Relaxed surfaces of YB2C2 (I4/mcm)

Miller indices refer to the conventional cell with roughly a = 5.3 Å, c = 7.2 Å. A slab's termination, or an adsorbate's site, needn't be the most stable one. Unless it was free, the lattice is the bulk crystal's, which may come from another functional.

A (001) slab (24 B, 24 C and 12 Y atoms), relaxed in r2SCAN:
60
Lattice="7.5371 0 0 0 7.5371 0 0 0 26.1071" pbc="T T F"
Y 0 0 7.832
Y 3.769 0 7.832
B 5.653 2.903 9.366
B 1.884 4.634 9.366
C 1.884 0.696 9.53
B 5.653 0.833 9.486
B 0.857 1.928 9.456
B 2.912 1.928 9.456
C 4.428 1.851 9.458
C 6.878 1.851 9.458
C 1.884 3.142 9.538
C 5.653 4.395 9.538
B 4.625 5.609 9.456
B 6.68 5.609 9.456
C 0.659 5.686 9.458
C 3.109 5.686 9.458
B 1.884 6.704 9.486
C 5.653 6.841 9.53
Y 0 3.769 11.151
Y 3.769 3.769 11.151
Y 0 0 11.276
Y 3.769 0 11.276
B 1.884 2.915 13.033
C 5.653 3.107 13.017
C 1.884 4.43 13.017
B 5.653 4.622 13.033
C 5.653 0.661 13.09
B 1.884 0.853 13.074
C 0.662 1.884 13.054
C 3.106 1.884 13.054
B 4.623 1.884 13.054
B 6.683 1.884 13.054
B 0.854 5.653 13.054
B 2.914 5.653 13.054
C 4.431 5.653 13.054
C 6.875 5.653 13.054
B 5.653 6.684 13.074
C 1.884 6.876 13.09
Y 0 3.769 14.831
Y 3.769 3.769 14.831
Y 0 0 14.956
Y 3.769 0 14.956
C 1.884 0.627 16.569
C 4.428 1.917 16.649
C 6.878 1.917 16.649
B 5.653 2.935 16.621
C 1.884 3.073 16.577
C 5.653 4.464 16.577
B 1.884 4.602 16.621
C 0.659 5.62 16.649
C 3.109 5.62 16.649
C 5.653 6.91 16.569
B 5.653 0.865 16.741
B 0.857 1.84 16.651
B 2.912 1.84 16.651
B 4.625 5.697 16.651
B 6.68 5.697 16.651
B 1.884 6.672 16.741
Y 0 3.769 18.275
Y 3.769 3.769 18.275

A (001) slab (12 B, 12 C and 6 Y atoms), relaxed in r2SCAN with the first 10 atoms held:
30
Lattice="5.3295 0 0 0 5.3295 0 0 0 24.3059" pbc="T T F"
B 1.937 0.728 11.252
C 3.531 0.866 11.252
C 0.866 1.799 11.252
B 4.602 1.937 11.252
B 0.728 3.393 11.252
C 4.464 3.531 11.252
C 1.799 4.464 11.252
B 3.393 4.602 11.252
Y 0 0 13.054
Y 2.665 2.665 13.054
B 3.395 0.73 7.676
B 0.73 1.935 7.676
B 4.599 3.395 7.676
B 1.935 4.599 7.676
C 1.812 0.853 7.808
C 4.476 1.812 7.808
C 0.853 3.518 7.808
C 3.518 4.476 7.808
Y 0 0 9.286
Y 2.665 2.665 9.286
B 3.387 0.722 14.906
C 1.796 0.869 14.865
C 4.46 1.796 14.865
B 0.722 1.943 14.906
B 4.607 3.387 14.906
C 0.869 3.534 14.865
C 3.534 4.46 14.865
B 1.943 4.607 14.906
Y 0 0 16.614
Y 2.665 2.665 16.614

A (103) slab (20 B, 20 C and 10 Y atoms), relaxed in r2SCAN:
50
Lattice="5.3295 0 0 2.6648 8.7684 0 0 0 25.6496" pbc="T T F"
B 3.218 5.417 7.757
C 1.821 5.64 7.925
Y 5.354 0.805 8.066
B 6.044 4.609 8.125
C 4.47 4.809 8.198
B 4.597 3.267 8.723
C 6.165 3.127 8.786
Y 5.415 6.996 9.034
B 1.945 2.155 9.175
C 3.541 2.269 9.155
B 3.395 0.802 9.76
C 1.794 0.713 9.875
Y 2.671 4.578 10.097
B 3.404 8.459 10.28
C 7.135 8.612 10.282
C 3.542 7.03 10.989
B 7.281 7.168 10.961
Y 5.328 2.232 11.187
B 4.606 6.056 11.439
C 6.202 6.185 11.381
B 6.058 4.732 12.037
C 4.468 4.6 12.088
Y 5.322 8.575 12.257
C 1.8 3.748 12.467
B 3.396 3.629 12.551
B 1.934 2.291 13.099
C 3.53 2.172 13.182
Y 2.673 6.114 13.393
B 4.601 1.188 13.613
C 0.861 1.32 13.561
B 3.388 8.632 14.211
C 7.122 8.503 14.269
Y 5.331 3.687 14.463
B 6.042 7.52 14.688
C 4.453 7.658 14.661
C 6.189 6.076 15.367
B 4.59 6.23 15.37
Y 2.659 1.342 15.552
C 3.535 5.207 15.774
B 1.934 5.117 15.889
C 1.788 3.65 16.494
B 3.385 3.764 16.474
Y 2.579 7.692 16.616
B 6.062 2.653 16.927
C 4.494 2.793 16.863
C 0.86 1.11 17.452
B 4.615 1.311 17.525
Y 5.305 5.115 17.584
C 3.509 0.28 17.724
B 2.112 0.503 17.893

A (114) slab (28 B, 28 C and 14 Y atoms), relaxed in r2SCAN with the first 26 atoms held:
70
Lattice="7.5371 0 0 3.7685 8.3537 0 0 0 26.3911" pbc="T T F"
C 9.421 7.465 11.185
B 5.653 7.289 11.269
B 2.914 6.36 11.713
C 4.428 6.36 11.713
C 6.877 6.36 11.713
B 8.392 6.36 11.713
C 9.421 5.256 12.241
B 5.653 5.432 12.157
Y 3.769 0.483 12.525
Y 7.537 0.483 12.525
C 5.653 4.065 12.81
B 1.884 3.889 12.894
C 3.109 2.96 13.338
B 4.623 2.96 13.338
B 6.682 2.96 13.338
C 8.197 2.96 13.338
B 1.884 2.031 13.782
C 5.653 1.856 13.866
Y 3.769 5.437 14.15
Y 7.537 5.437 14.15
C 1.884 0.665 14.435
B 5.653 0.489 14.519
B 4.623 7.914 14.963
B 6.682 7.914 14.963
C 8.197 7.914 14.963
C 10.646 7.914 14.963
Y 3.768 2.362 7.796
Y 7.537 2.362 7.796
C 3.14 4.726 8.421
C 8.166 4.726 8.421
B 9.421 5.647 8.429
C 5.653 6.013 8.357
B 4.659 4.819 8.463
B 6.647 4.819 8.463
B 1.884 3.791 8.721
C 5.653 3.619 8.892
Y 3.795 7.16 9.189
Y 7.511 7.16 9.189
C 1.884 2.539 9.646
B 5.653 2.328 9.682
B 0.862 1.389 10.092
B 2.907 1.389 10.092
C 4.426 1.405 10.101
C 6.879 1.405 10.101
B 5.653 0.459 10.521
C 1.884 0.303 10.648
Y 3.74 3.883 10.899
Y 7.565 3.883 10.899
C 5.653 6.797 15.426
B 9.421 6.979 15.421
Y 3.787 2.116 15.849
Y 7.518 2.116 15.849
C 9.421 5.585 16.035
B 5.653 5.464 16.158
B 2.917 4.487 16.614
C 4.434 4.539 16.593
C 6.872 4.539 16.593
B 8.389 4.487 16.614
C 1.884 3.347 17.012
B 5.653 3.607 17.1
C 5.653 2.161 17.5
Y 3.712 7.033 17.471
Y 7.593 7.033 17.471
B 1.884 1.985 17.718
C 0.643 1.007 17.973
C 3.125 1.007 17.973
B 4.659 1.039 18.06
B 6.646 1.039 18.06
B 1.884 0.17 18.28
C 9.421 8.205 18.284

A (112) slab (16 B, 16 C and 8 Y atoms), relaxed in r2SCAN:
40
Lattice="5.2133 0 0 0 7.5371 0 0 0 24.8041" pbc="T T F"
C 2.914 5.653 8.026
B 3.241 1.884 8.081
C 4.103 0.642 8.487
C 4.103 3.126 8.487
Y 1.543 3.795 8.488
B 4.009 4.66 8.525
B 4.009 6.645 8.525
Y 1.543 7.511 8.488
B 4.858 1.884 9.143
C 4.976 5.653 9.36
C 0.653 1.884 10.297
B 0.859 5.653 10.387
Y 4.21 0.015 11.111
B 1.576 0.86 11.105
B 1.576 2.908 11.105
Y 4.21 3.753 11.111
C 1.6 4.427 11.105
C 1.6 6.879 11.105
B 2.352 5.653 11.805
C 2.469 1.884 11.948
C 3.449 5.653 12.856
B 3.566 1.884 12.999
C 4.318 0.659 13.7
C 4.318 3.11 13.7
Y 1.709 3.784 13.693
B 4.343 4.629 13.699
B 4.343 6.677 13.699
Y 1.709 7.522 13.693
B 5.059 1.884 14.417
C 0.052 5.653 14.507
C 0.942 1.884 15.444
B 1.061 5.653 15.661
Y 4.376 0.026 16.316
B 1.909 0.892 16.279
B 1.909 2.877 16.279
Y 4.376 3.743 16.316
C 1.815 4.411 16.317
C 1.815 6.895 16.317
B 2.678 5.653 16.723
C 3.005 1.884 16.779
